Relaxed structures: Ibam SiSe2(010) on I4/mmm Ba2ZrO4(001)

1 cell of SiSe2(010) on 2 of Ba2ZrO4(001), with [100] along [1-10]; the film is strained by +1.1% and −1.6% in the plane and +1.0% along its normal. The learned potential PET-MAD placed the film on the substrate, for up to three pairs of terminations. DFT then relaxed up to 6 Å on each side of the interface, with the rest of the substrate held and the rest of the film rigid, and the same atoms of each slab alone.

The interface (12 Ba, 24 O, 16 Se, 8 Si and 6 Zr atoms), relaxed in r2SCAN+rVV10:
66
Lattice="4.1816 4.1816 0 -4.1816 4.1816 0 0 0 51.2" pbc="T T F"
O -0.012 4.186 6.819
O 4.17 4.186 6.819
Ba -2.087 2.093 6.938
Ba -2.087 6.275 6.938
Zr -0.003 0.002 8.884
O -0.007 2.093 8.889
O -2.095 4.179 8.887
Zr -0.003 4.184 8.884
O 2.086 4.179 8.887
O -0.007 6.275 8.889
Ba 2.088 2.091 10.892
Ba 2.088 6.273 10.892
O -0.005 0.008 11.034
O -0.005 4.19 11.034
O -2.091 2.091 13.497
O 2.091 2.091 13.497
Ba 0 0 13.633
Ba 0 4.182 13.633
Zr -2.091 2.091 15.616
O 0 2.091 15.616
Zr 2.091 2.091 15.616
O -2.091 4.182 15.616
O 2.091 4.182 15.616
O 0 6.272 15.616
Ba 0 0 17.598
Ba 0 4.182 17.598
O -2.091 2.091 17.734
O 2.091 2.091 17.734
O 0.088 4.246 20.215
O -0.069 8.274 20.215
Ba 2.107 2.112 20.346
Ba 2.07 6.254 20.346
O 0.095 2.088 22.246
O -2.09 4.084 22.247
Zr -0.013 0.017 22.348
Zr -0.019 4.193 22.347
O 2.088 4.283 22.447
O -0.103 6.273 22.447
Ba 1.972 2.138 24.326
Ba -2.136 2.209 24.328
O -0.076 3.957 24.404
O -3.963 4.254 24.407
Se 3.118 4.661 27.27
Se -0.664 5.069 27.268
Si 1.234 4.888 28.546
Si -0.891 6.945 28.556
Se 1.337 2.938 29.744
Se 1.069 6.841 29.739
Se -0.733 0.843 32.184
Se -1.039 4.739 32.184
Si -0.887 2.79 33.377
Si -2.977 4.881 33.39
Se 1.047 2.646 34.587
Se -2.823 2.934 34.584
Se 3.142 4.739 37.052
Se -0.733 5.025 37.052
Si -0.887 6.972 38.245
Si 1.205 4.881 38.259
Se 1.359 2.934 39.452
Se 1.047 6.827 39.455
Se -0.732 0.848 41.959
Se -1.041 4.716 41.964
Si -0.889 2.78 43.169
Si -2.979 4.87 43.166
Se 1.027 2.606 44.397
Se -2.816 2.946 44.383

The strained slab of Ibam SiSe2(010) alone (16 Se and 8 Si atoms), relaxed in r2SCAN+rVV10:
24
Lattice="4.1816 4.1816 0 -4.1816 4.1816 0 0 0 30.24" pbc="T T F"
Se 3.128 4.697 6.541
Se -0.715 5.036 6.548
Si 1.21 4.869 7.766
Si -0.881 6.958 7.766
Se 1.366 2.936 8.975
Se 1.056 6.806 8.97
Se -0.731 0.837 11.486
Se -1.037 4.732 11.486
Si -0.884 2.783 12.679
Si -2.974 4.874 12.692
Se 1.05 2.639 13.889
Se -2.821 2.928 13.886
Se 3.145 4.732 16.355
Se -0.731 5.018 16.354
Si -0.884 6.965 17.547
Si 1.207 4.874 17.561
Se 1.361 2.928 18.755
Se 1.05 6.821 18.757
Se -0.729 0.841 21.261
Se -1.038 4.71 21.266
Si -0.887 2.774 22.471
Si -2.977 4.863 22.469
Se 1.029 2.599 23.699
Se -2.813 2.939 23.685
